Relaxed point defects in BaAl3 (I-4m2)

Each is one defect in a periodic cell, named by the atoms that it adds and removes. Nearby atoms may have rearranged, and its site needn't be the most stable one. Unless it was free, the lattice is the bulk crystal's, which may come from another functional.

One interstitial H atom (Al24Ba8H, net moment 1.7 μB), relaxed in r2SCAN with the lattice free:
33
Lattice="4.6259 4.6399 -0.0003 -2.315 2.3207 19.4517 9.2584 -9.2836 -38.9036" pbc="T T T"
Al 11.571 -4.572 -30.492
Al 11.564 -2.374 -26.459
Ba 9.256 -4.698 -24.96
Al 11.57 -2.374 -23.724
Al 6.947 -4.698 -22.226
Al 9.258 -2.385 -22.225
Al 9.258 -4.701 -20.761
Ba 6.942 -2.379 -19.408
Al 9.254 -0.058 -18.067
Al 6.929 -4.7 -16.592
Al 9.257 -2.365 -16.592
Al 6.931 -2.382 -15.109
Ba 9.254 -0.092 -13.784
Al 6.902 -2.409 -12.4
Al 4.629 -2.335 -11.076
H 9.253 -0.527 -11.05
Ba 6.962 -0.046 -9.737
Al 4.624 -2.364 -8.301
Al 4.632 -0.062 -6.996
Ba 6.941 2.265 -5.503
Al 4.628 -0.058 -4.266
Al 2.313 -0.055 -2.773
Al 4.623 2.267 -2.778
Al 6.94 2.26 -1.323
Ba 4.627 4.584 0.046
Al 2.314 2.266 1.409
Al 2.314 -0.069 2.854
Al 4.641 2.261 2.86
Al 4.638 4.583 4.341
Ba 2.315 2.299 5.594
Al 4.669 4.575 7.051
Ba -0.022 2.278 9.722
Al 2.317 4.571 11.177
